Relaxed structures: P6/mmm ScB2(0001) on P63mc GaN(10-10)

2 cells of ScB2(0001) on 1 of GaN(10-10), with [11-20] along [1-210]; the film is strained by +1.2% and −4.8% in the plane and +0.7% along its normal. The learned potential PET-MAD placed the film on the substrate, for up to three pairs of terminations. DFT then relaxed up to 6 Å on each side of the interface, with the rest of the substrate held and the rest of the film rigid, and the same atoms of each slab alone.

The interface (16 B, 14 Ga, 14 N and 8 Sc atoms), relaxed in r2SCAN+rVV10:
52
Lattice="3.1824 0 0 0 5.1828 0 0 0 44.8" pbc="T T F"
N 0.001 3.224 6.527
Ga 3.181 5.015 6.79
Ga 1.593 2.605 7.331
N 1.591 0.658 7.405
N 1.592 3.223 9.251
Ga 1.59 5.163 9.305
N 3.181 0.646 10.169
Ga 0.001 2.606 10.159
Ga 0 0 12.008
N 0 3.23 12.008
N 1.591 0.639 12.926
Ga 1.591 2.591 12.926
Ga 1.591 0 14.764
N 1.591 3.23 14.764
N 0 0.639 15.682
Ga 0 2.591 15.682
Ga 0 0 17.52
N 0 3.23 17.52
N 1.591 0.639 18.438
Ga 1.591 2.591 18.438
N 1.591 3.241 20.242
Ga 1.591 0.005 20.298
Ga 3.182 2.597 21.139
N 3.182 0.649 21.244
N 3.182 3.262 22.92
Ga 3.182 0.036 23.119
Ga 1.59 2.703 23.912
N 1.59 0.638 24.174
Sc 3.181 1.84 26.028
Sc 1.59 4.502 26.03
B 3.181 0.139 27.708
B 1.59 2.726 27.746
B 3.181 3.578 27.7
B 1.59 1.004 27.763
Sc 3.181 1.863 29.528
Sc 1.59 4.452 29.511
B 3.182 0.136 31.281
B 1.589 0.998 31.28
B 1.591 2.727 31.281
B 3.18 3.589 31.28
Sc 3.181 1.863 33.058
Sc 1.59 4.455 33.058
B 0 0.132 34.826
B 1.59 0.995 34.826
B 1.591 2.723 34.826
B 3.181 3.586 34.826
Sc 3.179 1.86 36.641
Sc 1.588 4.451 36.641
B 3.177 0.129 38.302
B 1.59 0.996 38.302
B 1.586 2.72 38.302
B 3.181 3.587 38.302

The strained slab of P6/mmm ScB2(0001) alone (16 B and 8 Sc atoms), relaxed in r2SCAN+rVV10:
24
Lattice="3.1824 0 0 0 5.1828 0 0 0 25.6" pbc="T T F"
Sc 3.179 1.858 6.64
Sc 1.588 4.45 6.64
B 3.179 0.132 8.377
B 1.589 0.993 8.378
B 1.588 2.723 8.377
B 3.18 3.584 8.378
Sc 3.179 1.858 10.165
Sc 1.588 4.449 10.165
B 3.181 0.131 11.93
B 1.588 0.993 11.929
B 1.59 2.722 11.93
B 3.179 3.584 11.929
Sc 3.18 1.859 13.706
Sc 1.589 4.45 13.706
B 3.181 0.127 15.475
B 1.589 0.99 15.474
B 1.59 2.718 15.475
B 3.18 3.582 15.474
Sc 3.178 1.855 17.289
Sc 1.587 4.446 17.289
B 3.176 0.124 18.95
B 1.589 0.991 18.951
B 1.585 2.715 18.95
B 3.18 3.582 18.951

The interface (16 B, 14 Ga, 14 N and 8 Sc atoms), relaxed in r2SCAN+rVV10:
52
Lattice="3.1824 0 0 0 5.1828 0 0 0 44.8" pbc="T T F"
N 0.001 3.224 6.645
Ga 3.181 5.015 6.909
Ga 1.593 2.605 7.45
N 1.591 0.658 7.524
N 1.592 3.223 9.37
Ga 1.59 5.163 9.424
N 3.181 0.646 10.288
Ga 0.001 2.606 10.278
Ga 0 0 12.126
N 0 3.23 12.126
N 1.591 0.639 13.045
Ga 1.591 2.591 13.045
Ga 1.591 0 14.882
N 1.591 3.23 14.882
N 0 0.639 15.801
Ga 0 2.591 15.801
Ga 0 0 17.639
N 0 3.23 17.639
N 1.591 0.639 18.557
Ga 1.591 2.591 18.557
Ga 1.584 0.001 20.408
N 1.58 3.235 20.367
N 3.175 0.644 21.35
Ga 3.171 2.595 21.271
N 3.147 3.244 23.06
Ga 3.154 5.165 23.2
Ga 1.545 2.667 24.055
N 1.599 0.667 24.193
B 0.96 0.16 25.675
B 2.535 1.04 25.785
B 0.989 3.607 25.943
B 2.552 2.766 25.978
Sc 2.562 4.495 27.541
Sc 0.963 1.891 27.593
B 0.96 0.167 29.337
B 2.559 1.027 29.336
B 2.554 2.765 29.335
B 0.964 3.624 29.337
Sc 0.963 1.896 31.107
Sc 2.554 4.488 31.107
B 0.964 0.169 32.885
B 2.553 1.031 32.884
B 2.555 2.76 32.885
B 0.962 3.622 32.884
Sc 0.963 1.899 34.647
Sc 2.554 4.49 34.647
B 0.962 0.168 36.438
B 2.551 1.03 36.44
B 2.553 2.759 36.438
B 0.959 3.621 36.44
Sc 0.957 1.9 38.164
Sc 2.548 4.492 38.164

The strained slab of P6/mmm ScB2(0001) alone (16 B and 8 Sc atoms), relaxed in r2SCAN+rVV10:
24
Lattice="3.1824 0 0 0 5.1828 0 0 0 25.6" pbc="T T F"
B 0.929 0.151 6.663
B 2.521 1.019 6.663
B 2.52 2.742 6.663
B 0.93 3.611 6.663
Sc 0.929 1.881 8.307
Sc 2.52 4.473 8.306
B 0.929 0.159 10.131
B 2.521 1.013 10.13
B 2.521 2.75 10.131
B 0.93 3.604 10.13
Sc 0.93 1.882 11.895
Sc 2.521 4.473 11.895
B 0.93 0.155 13.673
B 2.519 1.016 13.672
B 2.521 2.746 13.673
B 0.928 3.608 13.672
Sc 0.929 1.884 15.435
Sc 2.521 4.476 15.435
B 0.928 0.154 17.226
B 2.517 1.016 17.228
B 2.519 2.745 17.226
B 0.926 3.607 17.228
Sc 0.924 1.886 18.951
Sc 2.515 4.477 18.951
